Relaxed point defects in PNb9O25 (I-4)

Each is one defect in a periodic cell, named by the atoms that it adds and removes. Nearby atoms may have rearranged, and its site needn't be the most stable one. Unless it was free, the lattice is the bulk crystal's, which may come from another functional.

One O vacancy (Nb27O74P3, charge +2), loosely relaxed in r2SCAN:
104
Lattice="0 0 -11.4702 7.8355 -7.8355 -5.7351 -7.8355 -7.8355 -5.7351" pbc="T T T"
O -0.827 -13.896 -19.221
Nb -1.715 -12.309 -19.188
O 0.135 -11.303 -19.107
Nb 1.745 -10.518 -19.124
O 2.76 -12.181 -19.049
O -4.309 -10.711 -17.275
O -0.805 -8.87 -17.309
O 0.074 -15.573 -17.206
O -1.761 -11.78 -17.228
O 2.251 -10.231 -17.187
Nb -2.593 -9.845 -17.191
Nb 4.416 -9.487 -17.199
O 6.073 -8.671 -17.213
O -3.557 -8.182 -17.186
O 0.132 -11.276 -15.376
Nb -1.681 -12.304 -15.256
Nb 1.752 -10.498 -15.323
O -2.392 -10.138 -15.301
O 3.873 -9.588 -15.265
O -7.652 -7.859 -15.298
O -3.942 -5.972 -15.321
O 2.425 -5.589 -15.317
O -0.802 -13.887 -15.191
O 2.742 -12.189 -15.244
O 1.034 -8.587 -15.174
O -1.08 -7.111 -15.192
P -0.017 -7.83 -14.352
O -0.729 -8.875 -13.477
O 0.719 -6.767 -13.527
O 4.362 -5.132 -13.462
O -1.717 -11.697 -13.388
O -4.348 -10.575 -13.433
Nb -2.65 -9.58 -13.363
Nb 4.393 -9.571 -13.376
O 5.993 -8.644 -13.373
O -3.41 -7.95 -13.427
O -6.012 -7.008 -13.362
Nb -4.434 -6.119 -13.361
Nb 2.64 -6.093 -13.352
O -2.265 -5.396 -13.37
O 1.77 -3.961 -13.409
O 2.245 -10.327 -13.324
O 3.372 -7.74 -13.257
Nb 0.031 -15.62 -11.469
O -0.876 -13.876 -11.469
Nb -1.72 -12.243 -11.486
O 0.283 -11.325 -11.471
Nb 1.647 -10.157 -11.477
O -2.393 -10.064 -11.491
O -3.882 -6.067 -11.45
O 2.392 -5.591 -11.491
Nb -1.808 -5.092 -11.498
O -0.161 -4.337 -11.513
Nb 1.695 -3.418 -11.487
O 0.973 -1.74 -11.474
O 3.799 -9.752 -11.442
O 0.968 -8.387 -11.377
O -2.808 -3.441 -11.409
O -1.142 -7.03 -11.33
P -0.107 -7.702 -10.451
O -0.74 -8.848 -9.673
O -1.736 -11.698 -9.596
O -4.371 -10.556 -9.625
O 2.237 -10.349 -9.586
O 5.985 -8.614 -9.577
O 3.335 -7.746 -9.601
O -5.996 -7.03 -9.579
O 0.673 -6.695 -9.63
Nb -4.428 -6.11 -9.55
Nb 2.67 -6.069 -9.554
O 4.383 -5.138 -9.601
O 1.78 -3.948 -9.584
Nb -2.674 -9.588 -9.539
Nb 4.405 -9.56 -9.539
O -2.27 -5.377 -9.527
O -3.402 -7.947 -9.445
O -2.387 -10.144 -7.689
O 2.427 -5.588 -7.675
Nb -1.748 -5.168 -7.674
O -0.12 -4.421 -7.669
Nb 1.743 -3.438 -7.662
O 3.869 -9.58 -7.637
O -7.651 -7.855 -7.643
O -3.927 -5.984 -7.582
O -2.726 -3.459 -7.565
O 0.803 -1.855 -7.591
Nb -0.011 -0.057 -7.646
O 0.987 -8.614 -7.547
O -1.08 -7.091 -7.51
P -0.029 -7.851 -6.691
O 0.75 -6.829 -5.854
O 4.374 -5.07 -5.796
O 1.796 -3.989 -5.76
O 3.455 -7.679 -5.699
O -6.056 -6.675 -5.731
Nb -4.237 -6.486 -5.723
Nb 2.64 -6.065 -5.721
O -2.305 -5.424 -5.71
O -0.122 -4.445 -3.884
O 0.768 -1.876 -3.877
Nb -1.756 -5.176 -3.837
Nb 1.727 -3.452 -3.84
O -2.71 -3.45 -3.766
Nb 0.011 -0.06 -3.825

One Nb vacancy (Nb26O75P3, charge -5), loosely relaxed in r2SCAN:
104
Lattice="0 0 -11.4702 7.8355 -7.8355 -5.7351 -7.8355 -7.8355 -5.7351" pbc="T T T"
O -0.86 -13.871 -19.165
O 0.126 -11.274 -19.152
Nb -1.698 -12.232 -19.14
Nb 1.785 -10.487 -19.123
O 2.715 -12.222 -19.015
O -4.332 -10.626 -17.274
O -0.747 -8.873 -17.305
O -1.756 -11.723 -17.235
O 2.241 -10.229 -17.164
Nb -2.677 -9.561 -17.197
Nb 4.448 -9.533 -17.159
O 6.132 -8.801 -17.184
O -3.484 -7.98 -17.185
O -0.85 -13.873 -15.261
Nb -1.72 -12.248 -15.315
O 2.705 -12.248 -15.309
O 0.117 -11.272 -15.314
Nb 1.777 -10.509 -15.276
O -2.441 -10.077 -15.322
O 3.869 -9.606 -15.302
O -7.632 -7.887 -15.278
O 2.429 -5.549 -15.302
O 1.018 -8.588 -15.157
O -1.076 -7.129 -15.191
O -3.905 -6.081 -15.238
P -0.014 -7.837 -14.329
O 5.913 -8.688 -13.647
O -0.782 -8.855 -13.481
O 0.704 -6.743 -13.54
O -1.806 -11.7 -13.437
O -4.404 -10.561 -13.433
O 2.341 -10.298 -13.428
Nb -2.673 -9.621 -13.377
Nb 7.583 -7.945 -13.399
O 3.417 -7.698 -13.417
Nb -4.508 -6.173 -13.353
Nb 2.656 -6.081 -13.38
O -2.253 -5.435 -13.361
O 4.36 -5.08 -13.411
O 1.759 -3.932 -13.411
Nb 4.16 -9.709 -13.281
O -3.456 -8 -13.346
O -6.087 -7.034 -13.285
Nb 0.026 -15.554 -11.45
Nb -1.376 -12.094 -11.496
O 0.268 -11.534 -11.525
O -2.379 -10.093 -11.504
O 7.672 -7.918 -11.461
O -3.879 -6.122 -11.453
O 2.408 -5.585 -11.502
Nb -1.783 -5.176 -11.498
O -0.155 -4.359 -11.512
Nb 1.709 -3.401 -11.494
O 0.934 -1.768 -11.474
O -1.061 -13.987 -11.448
O 3.082 -12.027 -11.427
O 4.311 -9.308 -11.428
O 1.103 -8.445 -11.435
O -2.794 -3.524 -11.393
O -1.052 -7.047 -11.333
P 0.082 -7.823 -10.593
O -0.724 -8.849 -9.719
O 4.352 -5.075 -9.652
O -1.788 -11.683 -9.56
O -4.372 -10.534 -9.634
Nb 4.221 -9.67 -9.566
Nb -2.569 -9.583 -9.554
O -6.065 -7.063 -9.634
O 0.719 -6.752 -9.642
Nb -4.489 -6.183 -9.56
O 1.754 -3.931 -9.587
O -3.413 -7.994 -9.544
Nb 7.63 -7.94 -9.515
O 3.439 -7.679 -9.451
Nb 2.624 -6.091 -9.549
O -2.262 -5.43 -9.539
O 2.331 -10.205 -9.447
O 5.935 -8.674 -9.242
O -2.422 -10.065 -7.675
O -3.888 -6.08 -7.661
O 2.409 -5.562 -7.691
Nb -1.785 -5.229 -7.691
O -0.149 -4.454 -7.713
Nb 1.679 -3.442 -7.662
O 3.879 -9.617 -7.553
O -7.633 -7.867 -7.636
O -2.711 -3.486 -7.588
O 0.754 -1.867 -7.591
O 1.024 -8.583 -7.532
O -1.046 -7.115 -7.514
P 0.027 -7.821 -6.656
O 0.772 -6.793 -5.838
O 4.337 -5.012 -5.805
O 1.73 -3.964 -5.763
O 3.539 -7.677 -5.702
O -6.133 -6.714 -5.722
Nb 2.83 -5.993 -5.734
Nb -4.434 -5.905 -5.716
O -2.228 -5.44 -5.708
O 0.765 -1.868 -3.873
Nb -1.769 -5.215 -3.826
O -0.146 -4.443 -3.834
O -2.729 -3.483 -3.751
Nb 1.747 -3.424 -3.849

One Nb vacancy (Nb26O75P3, charge -4, atomic moments summing to 0.9 μB), loosely relaxed in r2SCAN:
104
Lattice="0 0 -11.4702 7.8355 -7.8355 -5.7351 -7.8355 -7.8355 -5.7351" pbc="T T T"
O -0.849 -13.868 -19.161
O 0.137 -11.263 -19.153
Nb -1.659 -12.218 -19.142
Nb 1.801 -10.473 -19.123
O 2.72 -12.214 -19.024
O -4.343 -10.626 -17.278
O -0.762 -8.847 -17.315
O -1.749 -11.716 -17.235
O 2.258 -10.224 -17.164
Nb -2.681 -9.556 -17.203
Nb 4.447 -9.489 -17.165
O 6.121 -8.742 -17.19
O -3.491 -7.981 -17.186
O -0.832 -13.86 -15.261
Nb -1.652 -12.212 -15.315
O 2.709 -12.244 -15.294
O 0.136 -11.26 -15.313
Nb 1.813 -10.495 -15.27
O -2.437 -10.067 -15.326
O 3.878 -9.602 -15.307
O -7.622 -7.884 -15.28
O 2.407 -5.569 -15.311
Nb -1.798 -5.243 -15.289
O 1.02 -8.594 -15.155
O -3.893 -6.075 -15.236
O -1.042 -7.119 -15.143
P 0.006 -7.857 -14.293
O 5.926 -8.683 -13.664
O -0.773 -8.884 -13.463
O -1.806 -11.696 -13.441
O -4.407 -10.574 -13.443
O 2.361 -10.267 -13.423
Nb -2.693 -9.62 -13.384
O -3.462 -7.995 -13.356
Nb 7.598 -7.937 -13.392
O 3.441 -7.692 -13.398
O 0.745 -6.818 -13.448
Nb 2.707 -6.058 -13.399
O 4.377 -5.061 -13.42
O 1.743 -3.946 -13.419
Nb 4.197 -9.694 -13.285
O -6.09 -7.029 -13.277
Nb -4.511 -6.167 -13.347
O -2.261 -5.442 -13.349
O -0.977 -13.934 -11.465
Nb -1.36 -12.066 -11.498
O 0.229 -11.349 -11.533
O -2.413 -10.084 -11.502
O 7.665 -7.93 -11.459
O 2.424 -5.596 -11.512
Nb -1.809 -5.138 -11.491
O -0.146 -4.407 -11.509
Nb 1.706 -3.408 -11.5
O 0.903 -1.789 -11.475
Nb 0.048 -15.554 -11.446
O 3.058 -12.026 -11.421
O 4.32 -9.319 -11.427
O 0.974 -8.593 -11.389
O -3.89 -6.109 -11.448
O -2.77 -3.492 -11.399
O -1.128 -7.094 -11.322
P -0.066 -7.841 -10.519
O -0.747 -8.921 -9.689
O 0.769 -6.828 -9.741
O 4.385 -5.065 -9.651
O -1.791 -11.689 -9.563
O -4.424 -10.569 -9.628
Nb -2.718 -9.651 -9.557
Nb 4.243 -9.674 -9.565
O -6.068 -7.067 -9.642
Nb -4.494 -6.185 -9.556
Nb 2.726 -6.049 -9.57
O 1.754 -3.946 -9.596
O -3.426 -7.997 -9.536
Nb 7.626 -7.924 -9.506
O 3.456 -7.68 -9.485
O -2.262 -5.432 -9.541
O 2.342 -10.19 -9.45
O 5.934 -8.662 -9.226
O -2.434 -10.068 -7.679
O -3.883 -6.076 -7.662
O 2.402 -5.576 -7.709
Nb -1.788 -5.23 -7.69
O -0.15 -4.452 -7.727
Nb 1.667 -3.445 -7.676
O 3.884 -9.612 -7.555
O -7.614 -7.879 -7.639
O -1.013 -7.102 -7.552
O -2.705 -3.489 -7.581
O 0.76 -1.865 -7.601
O 1.036 -8.58 -7.527
P 0.035 -7.81 -6.661
O 0.773 -6.782 -5.837
O 4.348 -5.001 -5.807
O 1.721 -3.97 -5.771
O 3.531 -7.666 -5.71
O -6.108 -6.738 -5.724
Nb 2.834 -5.974 -5.749
Nb -4.429 -5.9 -5.72
O -2.227 -5.459 -5.707
Nb 1.646 -3.46 -3.855
O 0.737 -1.877 -3.88
O -0.163 -4.464 -3.831
O -2.716 -3.492 -3.745

One P vacancy (Nb27O75P2, charge -5), relaxed in r2SCAN:
104
Lattice="0 0 -11.4702 7.8355 -7.8355 -5.7351 -7.8355 -7.8355 -5.7351" pbc="T T T"
O 0 -15.668 -21.026
O -0.798 -13.837 -19.132
Nb -1.754 -12.238 -19.138
O 0.128 -11.263 -19.101
O 2.687 -12.212 -19.043
O -0.739 -8.897 -17.307
O -1.786 -11.745 -17.234
O -4.401 -10.591 -17.224
O 2.268 -10.261 -17.176
Nb 4.443 -9.658 -17.183
Nb -2.724 -9.616 -17.226
O 6.029 -8.661 -17.205
O -3.44 -7.976 -17.211
O -0.831 -13.865 -15.3
Nb -1.824 -12.279 -15.317
O 2.757 -12.235 -15.273
O 0.139 -11.275 -15.294
Nb 1.78 -10.561 -15.277
O -2.426 -10.104 -15.325
O 3.908 -9.619 -15.267
O -3.908 -6.05 -15.265
O 2.425 -5.567 -15.325
O 1.061 -8.576 -15.193
O -1.062 -7.097 -15.192
P 0 -7.837 -14.382
O -4.376 -10.523 -13.454
O -0.713 -8.898 -13.527
O 0.715 -6.776 -13.529
O 4.376 -5.15 -13.46
O 0.001 -15.66 -13.382
O -1.814 -11.708 -13.411
O 2.309 -10.298 -13.38
Nb -2.618 -9.571 -13.379
Nb 4.4 -9.589 -13.362
O 6 -8.633 -13.369
O -3.427 -7.965 -13.402
O 3.426 -7.706 -13.401
O -6.001 -7.038 -13.366
Nb -4.402 -6.082 -13.361
Nb 2.618 -6.1 -13.379
O -2.308 -5.373 -13.378
O 1.816 -3.962 -13.411
O 0.068 -11.181 -11.552
O -0.067 -4.491 -11.551
O -0.814 -13.846 -11.482
Nb -1.638 -12.195 -11.501
Nb 1.668 -10.191 -11.455
O -2.465 -10.088 -11.523
O 1.352 -8.474 -11.482
O 7.834 -7.833 -11.473
O -1.352 -7.198 -11.485
O 2.466 -5.582 -11.523
Nb -1.667 -5.48 -11.45
Nb 1.637 -3.476 -11.504
O 0.811 -1.824 -11.493
O 2.729 -12.179 -11.433
O 3.894 -9.609 -11.446
O -3.892 -6.061 -11.446
O -2.727 -3.49 -11.434
O -1.775 -11.729 -9.583
O -4.343 -10.567 -9.596
Nb -2.356 -9.504 -9.578
Nb 2.355 -6.166 -9.578
O 4.34 -5.101 -9.596
O 1.774 -3.94 -9.584
O 2.253 -10.302 -9.508
Nb 4.358 -9.471 -9.528
O -0.638 -9.191 -9.541
O 6.012 -8.65 -9.541
O -3.347 -7.904 -9.478
O 3.346 -7.766 -9.478
O -6.013 -7.02 -9.545
O 0.635 -6.475 -9.547
Nb -4.359 -6.198 -9.528
O -2.253 -5.369 -9.506
Nb 1.734 -10.454 -7.653
O -2.463 -10.145 -7.651
O 2.461 -5.526 -7.651
Nb 1.755 -3.435 -7.67
O 0.796 -1.837 -7.664
O 3.873 -9.65 -7.62
O -3.873 -6.02 -7.619
Nb -1.735 -5.217 -7.649
O -0.129 -4.41 -7.626
O -2.688 -3.459 -7.574
Nb 0 -0.002 -7.646
O 1.061 -8.55 -7.503
O -1.063 -7.123 -7.504
P -0.001 -7.836 -6.649
O 0.738 -6.773 -5.839
Nb 2.724 -6.055 -5.755
O 4.399 -5.079 -5.758
O 1.784 -3.927 -5.763
O 3.44 -7.694 -5.74
O -6.029 -7.007 -5.73
Nb -4.442 -6.012 -5.712
O -2.268 -5.41 -5.704
Nb -1.781 -5.11 -3.802
O -0.139 -4.397 -3.816
O -2.755 -3.434 -3.806
Nb 1.823 -3.393 -3.849
O 0.826 -1.806 -3.826
Nb -0.001 0 -3.82
Nb 0 0 -0.001

One P vacancy (Nb27O75P2, charge -4, atomic moments summing to 0.8 μB), loosely relaxed in r2SCAN:
104
Lattice="0 0 -11.4702 7.8355 -7.8355 -5.7351 -7.8355 -7.8355 -5.7351" pbc="T T T"
O -0.023 -15.63 -21.023
Nb -1.741 -12.237 -19.156
O -0.784 -13.825 -19.131
O 0.135 -11.262 -19.105
Nb 1.74 -10.462 -19.114
O 2.686 -12.218 -19.024
O -1.8 -11.742 -17.252
O -4.401 -10.586 -17.27
O -0.75 -8.903 -17.305
O -0.005 -15.646 -17.206
O 2.263 -10.276 -17.164
Nb -2.73 -9.628 -17.243
Nb 4.434 -9.649 -17.167
O 6.008 -8.635 -17.194
O -3.438 -7.979 -17.197
Nb 7.826 -7.841 -17.201
O -0.8 -13.85 -15.312
Nb -1.818 -12.284 -15.33
O 0.134 -11.258 -15.312
Nb 1.771 -10.552 -15.275
O -2.435 -10.107 -15.336
O -3.908 -6.036 -15.266
O 2.413 -5.558 -15.332
O 2.746 -12.237 -15.212
O 3.889 -9.617 -15.239
O 1.068 -8.573 -15.188
O -1.048 -7.086 -15.179
P 0.008 -7.834 -14.369
O -0.701 -8.902 -13.521
O 0.731 -6.787 -13.507
O 4.385 -5.149 -13.5
O -0.012 -15.628 -13.377
O -1.807 -11.714 -13.417
O -4.373 -10.518 -13.44
Nb -2.611 -9.574 -13.394
O 5.993 -8.619 -13.353
O -3.411 -7.963 -13.407
Nb -7.82 -7.834 -13.375
O -5.986 -7.049 -13.367
Nb -4.391 -6.085 -13.356
Nb 2.629 -6.075 -13.378
O -2.308 -5.354 -13.375
O 1.833 -3.951 -13.42
O 2.254 -10.261 -13.326
Nb 4.404 -9.57 -13.339
O 3.394 -7.705 -13.35
O 0.101 -11.25 -11.574
O -0.059 -4.483 -11.571
O -0.813 -13.831 -11.488
Nb -1.734 -12.239 -11.513
O -2.43 -10.105 -11.534
O -1.337 -7.183 -11.503
O 2.473 -5.577 -11.521
Nb 1.626 -3.476 -11.506
O 0.799 -1.818 -11.486
O 2.719 -12.192 -11.449
Nb 1.67 -10.37 -11.438
O 3.835 -9.586 -11.434
O 1.261 -8.489 -11.399
O -3.882 -6.05 -11.438
Nb -1.668 -5.474 -11.448
O -2.722 -3.47 -11.415
O -0.541 -9.195 -9.705
O -1.75 -11.721 -9.605
O -4.311 -10.524 -9.621
Nb -2.284 -9.486 -9.603
Nb -7.829 -7.835 -9.55
Nb 2.357 -6.158 -9.568
O 4.352 -5.116 -9.593
O 1.786 -3.929 -9.586
O 2.252 -10.363 -9.516
Nb 4.36 -9.461 -9.521
O 6.008 -8.628 -9.545
O -3.289 -7.903 -9.492
O 3.319 -7.779 -9.463
O -5.985 -7.045 -9.544
O 0.642 -6.481 -9.55
Nb -4.35 -6.198 -9.522
O -2.254 -5.349 -9.499
O -2.404 -10.116 -7.688
Nb 1.755 -3.428 -7.667
O 0.785 -1.834 -7.673
O 3.864 -9.651 -7.612
O -3.863 -6.043 -7.608
O 2.448 -5.52 -7.644
Nb -1.738 -5.208 -7.641
O -0.13 -4.404 -7.625
O 1.04 -8.564 -7.513
O -1.077 -7.135 -7.529
O -2.71 -3.452 -7.537
P -0.028 -7.852 -6.668
O 0.702 -6.784 -5.851
O 4.365 -5.116 -5.761
O 1.788 -3.919 -5.761
O 3.394 -7.701 -5.727
O -6.021 -7.016 -5.719
Nb -4.43 -6.05 -5.706
Nb 2.642 -6.082 -5.748
O -2.263 -5.416 -5.698
Nb 1.859 -3.368 -3.852
Nb -1.764 -5.097 -3.8
O -0.127 -4.383 -3.821
O -2.749 -3.417 -3.82
O 0.832 -1.801 -3.821

One interstitial O atom (Nb27O76P3, charge -2), loosely relaxed in r2SCAN:
106
Lattice="0 0 -11.4702 7.8355 -7.8355 -5.7351 -7.8355 -7.8355 -5.7351" pbc="T T T"
Nb 0.003 -15.662 -22.926
O 0.175 -11.273 -19.18
O -0.784 -13.854 -19.12
Nb -1.688 -12.251 -19.126
Nb 1.8 -10.507 -19.143
O 2.778 -12.21 -19.049
O -1.749 -11.697 -17.26
O -4.337 -10.585 -17.26
O -0.726 -8.867 -17.315
O 2.282 -10.243 -17.186
Nb -2.614 -9.635 -17.16
Nb 4.419 -9.549 -17.179
O 6.007 -8.659 -17.135
O -3.408 -7.993 -17.141
O -1.456 -14.126 -16.277
O 0.137 -11.231 -15.472
Nb -1.534 -12.467 -15.325
Nb 1.775 -10.5 -15.321
O -2.372 -10.141 -15.318
O 3.877 -9.606 -15.262
O -7.813 -7.838 -15.294
O -3.858 -6.066 -15.286
O 2.399 -5.578 -15.312
Nb -0.153 -15.285 -15.23
O 2.747 -12.201 -15.241
O 1.07 -8.568 -15.167
O -1.005 -7.062 -15.179
O -0.255 -13.526 -14.308
P 0.027 -7.814 -14.334
O -0.72 -8.861 -13.5
O 0.764 -6.781 -13.476
O 4.384 -5.09 -13.492
O -1.781 -11.675 -13.376
O -4.367 -10.544 -13.441
O 2.253 -10.269 -13.359
Nb -2.612 -9.636 -13.391
Nb 4.421 -9.538 -13.358
O 6.021 -8.645 -13.352
O -3.389 -7.983 -13.379
O 3.428 -7.687 -13.365
O -5.982 -7.016 -13.428
Nb -4.374 -6.15 -13.391
Nb 2.682 -6.042 -13.382
O -2.229 -5.411 -13.366
O 1.768 -3.913 -13.408
Nb -7.808 -7.849 -13.294
O -0.836 -13.857 -11.476
Nb -1.715 -12.239 -11.511
O 0.167 -11.283 -11.474
Nb 1.783 -10.506 -11.481
O -2.395 -10.066 -11.497
O -7.66 -7.933 -11.451
O -3.853 -6.076 -11.458
O 2.487 -5.558 -11.492
Nb -1.736 -5.183 -11.492
O -0.117 -4.406 -11.511
Nb 1.744 -3.414 -11.484
O 2.778 -12.213 -11.403
O 3.894 -9.593 -11.449
O 1.057 -8.598 -11.354
O -2.731 -3.47 -11.416
O 0.856 -1.823 -11.408
O -1.002 -7.077 -11.346
P 0.041 -7.827 -10.494
O -0.726 -8.859 -9.663
O 0.805 -6.794 -9.676
O -1.751 -11.679 -9.585
O -4.35 -10.539 -9.618
O -6.015 -7 -9.617
Nb -4.409 -6.145 -9.569
O 1.774 -3.977 -9.58
O 2.281 -10.25 -9.534
Nb -2.654 -9.61 -9.537
Nb 4.448 -9.509 -9.541
O 6.067 -8.703 -9.548
O -3.397 -7.949 -9.511
O 3.485 -7.678 -9.522
Nb 2.76 -6.007 -9.528
O -2.238 -5.394 -9.545
O 4.379 -5.025 -9.428
O -2.392 -10.082 -7.665
Nb -1.751 -5.178 -7.674
O -0.138 -4.401 -7.674
Nb 1.741 -3.424 -7.657
O 0.806 -1.846 -7.729
O 3.91 -9.595 -7.624
O -3.867 -6.068 -7.639
O 2.381 -5.568 -7.641
O -2.738 -3.462 -7.589
O 1.061 -8.588 -7.525
O -1.022 -7.089 -7.543
P 0.019 -7.833 -6.695
O -6.008 -7.01 -5.814
O 0.746 -6.791 -5.844
O 4.356 -5.074 -5.774
O 3.43 -7.682 -5.701
Nb -4.389 -6.145 -5.747
Nb 2.655 -6.05 -5.695
O -2.238 -5.423 -5.724
O 1.758 -3.897 -5.744
Nb -1.757 -5.143 -3.851
O -0.138 -4.352 -3.863
O -2.758 -3.479 -3.778
Nb 1.654 -3.272 -3.83
O 0.846 -1.691 -3.801
O -0.09 -0.196 -1.907

One interstitial O atom (Nb27O76P3, charge -1, atomic moments summing to 0.8 μB), loosely relaxed in r2SCAN:
106
Lattice="0 0 -11.4702 7.8355 -7.8355 -5.7351 -7.8355 -7.8355 -5.7351" pbc="T T T"
Nb 0.008 -15.653 -22.857
O 0.172 -11.273 -19.163
O -0.779 -13.865 -19.086
Nb -1.69 -12.257 -19.11
O 2.779 -12.202 -19.055
Nb 1.792 -10.495 -19.144
O -4.347 -10.572 -17.251
O -0.728 -8.867 -17.314
O -1.757 -11.689 -17.235
O 2.279 -10.251 -17.185
Nb -2.619 -9.619 -17.159
Nb 4.42 -9.544 -17.189
O 6.016 -8.658 -17.141
O -3.41 -7.985 -17.132
O -1.347 -14.082 -16.224
O 0.153 -11.306 -15.417
Nb -0.116 -15.334 -15.271
Nb -1.606 -12.401 -15.316
Nb 1.789 -10.518 -15.319
O -2.364 -10.155 -15.312
O 3.874 -9.61 -15.267
O -7.798 -7.849 -15.286
O -3.862 -6.065 -15.289
O 2.409 -5.566 -15.314
O 2.764 -12.206 -15.239
O 1.045 -8.604 -15.181
O -1.013 -7.076 -15.179
O -0.093 -13.511 -14.283
P 0.018 -7.836 -14.339
O -0.728 -8.873 -13.493
O 0.77 -6.802 -13.494
O 4.391 -5.096 -13.467
O -1.768 -11.729 -13.385
O -4.354 -10.569 -13.445
O 2.262 -10.265 -13.361
Nb -2.627 -9.629 -13.38
Nb 4.423 -9.54 -13.365
O 6.029 -8.641 -13.359
O -3.401 -7.99 -13.377
O 3.436 -7.689 -13.371
O -5.996 -7.004 -13.423
Nb -4.384 -6.133 -13.397
Nb 2.675 -6.053 -13.384
O -2.233 -5.417 -13.371
O 1.781 -3.934 -13.41
Nb -7.809 -7.852 -13.262
Nb -1.722 -12.235 -11.484
O 0.156 -11.27 -11.484
Nb 1.776 -10.499 -11.484
O -2.395 -10.084 -11.494
O 3.89 -9.595 -11.455
O -3.849 -6.074 -11.464
O 2.47 -5.558 -11.497
Nb -1.738 -5.173 -11.499
O -0.118 -4.399 -11.518
Nb 1.737 -3.405 -11.498
O 0.833 -1.801 -11.54
O -0.835 -13.845 -11.413
O 2.767 -12.21 -11.404
O 1.058 -8.589 -11.355
O -1.008 -7.076 -11.353
O -2.735 -3.466 -11.422
P 0.028 -7.831 -10.504
O -0.73 -8.864 -9.668
O 0.789 -6.795 -9.675
O -1.754 -11.688 -9.563
O -4.357 -10.538 -9.617
Nb 4.453 -9.525 -9.553
O 6.067 -8.7 -9.602
O -6.003 -7.004 -9.646
Nb -4.388 -6.148 -9.577
O 1.768 -3.962 -9.597
O 2.278 -10.246 -9.537
Nb -2.656 -9.615 -9.528
O -3.394 -7.956 -9.508
O 3.482 -7.668 -9.528
Nb 2.712 -6.03 -9.536
O -2.236 -5.398 -9.548
O 4.374 -5.019 -9.475
O 0.821 -1.836 -7.78
O -2.398 -10.089 -7.654
O 7.629 -7.827 -7.66
O 2.393 -5.563 -7.654
Nb -1.748 -5.176 -7.675
O -0.131 -4.405 -7.677
Nb 1.735 -3.42 -7.666
O 3.91 -9.584 -7.63
O -3.863 -6.07 -7.64
O -2.733 -3.461 -7.594
O 1.06 -8.582 -7.524
O -1.026 -7.09 -7.543
P 0.015 -7.83 -6.693
O -6.013 -7.013 -5.829
O 0.744 -6.784 -5.846
Nb -4.395 -6.134 -5.751
O 4.355 -5.069 -5.78
O 3.426 -7.676 -5.693
Nb 2.651 -6.047 -5.696
O -2.243 -5.42 -5.725
O 1.75 -3.872 -5.745
O 0.211 -0.211 -5.712
Nb -1.751 -5.158 -3.853
O -0.134 -4.363 -3.863
O -2.752 -3.481 -3.773
Nb 1.651 -3.277 -3.819
O 0.835 -1.693 -3.687

One interstitial Nb atom (Nb28O75P3, charge +5), loosely relaxed in r2SCAN:
106
Lattice="0 0 -11.4702 7.8355 -7.8355 -5.7351 -7.8355 -7.8355 -5.7351" pbc="T T T"
O -0.847 -13.928 -19.165
Nb -1.682 -12.304 -19.224
O 0.135 -11.27 -19.231
O 2.774 -12.15 -19.12
O -0.798 -8.865 -17.372
O 6.083 -8.618 -17.408
O -1.72 -11.692 -17.336
O -4.348 -10.622 -17.263
Nb 4.478 -9.496 -17.255
O 2.253 -10.37 -17.184
Nb -2.675 -9.615 -17.24
O -3.467 -8.007 -17.111
O 3.398 -7.722 -17.098
Nb -7.794 -7.794 -17.048
O -0.601 -13.637 -15.494
Nb -1.926 -12.208 -15.473
Nb 1.855 -10.355 -15.342
O -2.404 -10.184 -15.331
O 3.901 -9.688 -15.298
O 0.994 -8.606 -15.267
O 2.355 -5.56 -15.333
O -0.966 -7 -15.168
O -3.821 -6.073 -15.241
O 0.18 -11.287 -15.121
O 2.401 -12.268 -14.703
P 0.006 -7.833 -14.344
Nb 0.654 -12.953 -14.03
O -0.779 -8.894 -13.587
O 4.372 -5.026 -13.553
O -1.598 -12.181 -13.495
O -4.249 -10.714 -13.458
O 0.843 -6.922 -13.46
O -0.08 -14.802 -13.375
O 2.318 -10.03 -13.367
Nb -2.682 -9.557 -13.376
Nb 4.474 -9.514 -13.376
O 3.586 -7.642 -13.39
O -6.033 -6.931 -13.394
Nb 2.709 -6.066 -13.377
Nb -4.411 -6.047 -13.351
O 1.797 -3.954 -13.435
O 6.13 -8.719 -13.29
O -2.271 -5.395 -13.336
O -3.489 -7.977 -13.24
Nb -7.748 -7.859 -13.23
O 0.59 -11.876 -12.319
O 0.863 -1.727 -11.729
Nb 1.884 -10.564 -11.585
O -2.248 -10.205 -11.593
Nb -1.795 -12.358 -11.527
O 3.831 -9.61 -11.463
O 2.411 -5.564 -11.533
Nb -1.755 -5.132 -11.482
O -0.118 -4.401 -11.496
Nb 1.704 -3.383 -11.519
O 2.96 -12.158 -11.397
O 0.725 -8.914 -11.357
O -1.131 -7.113 -11.436
O -3.997 -5.922 -11.385
O -2.707 -3.42 -11.436
O -7.723 -7.78 -11.313
O -0.881 -13.874 -11.053
P -0.154 -7.919 -10.587
O -4.392 -10.619 -9.803
O 0.718 -6.916 -9.827
O 4.328 -5.221 -9.751
O -3.646 -8.061 -9.651
O -1.692 -11.626 -9.645
O 2.241 -10.27 -9.592
Nb -2.697 -9.737 -9.594
O -0.958 -8.775 -9.609
O 3.371 -7.712 -9.582
Nb 2.517 -6.132 -9.582
O 1.786 -3.925 -9.615
Nb 4.358 -9.546 -9.538
Nb -4.259 -6.305 -9.5
O -2.314 -5.391 -9.531
O 0.093 -0.168 -9.513
O 5.987 -8.565 -9.404
O -6.116 -6.739 -9.24
Nb 1.734 -10.471 -7.716
O -2.513 -10.09 -7.732
O 2.397 -5.62 -7.704
O -0.115 -4.342 -7.742
Nb 1.769 -3.444 -7.671
O 3.831 -9.562 -7.635
O 1.025 -8.581 -7.553
O -1.021 -7.036 -7.58
O -3.788 -6.132 -7.59
Nb -1.734 -5.119 -7.643
O -2.771 -3.469 -7.57
O 0.982 -1.78 -7.535
P -0.036 -7.83 -6.734
O 0.717 -6.819 -5.852
O -6.037 -6.853 -5.781
O 4.333 -5.125 -5.809
O 1.748 -3.988 -5.774
Nb -4.329 -6.14 -5.677
Nb 2.57 -6.117 -5.724
O -2.199 -5.408 -5.691
O -0.171 -4.267 -3.886
Nb -1.759 -5.143 -3.822
Nb 1.684 -3.458 -3.84
O -2.749 -3.415 -3.761
Nb -0.061 -0.099 -3.695
O 0.9 -1.715 -3.523
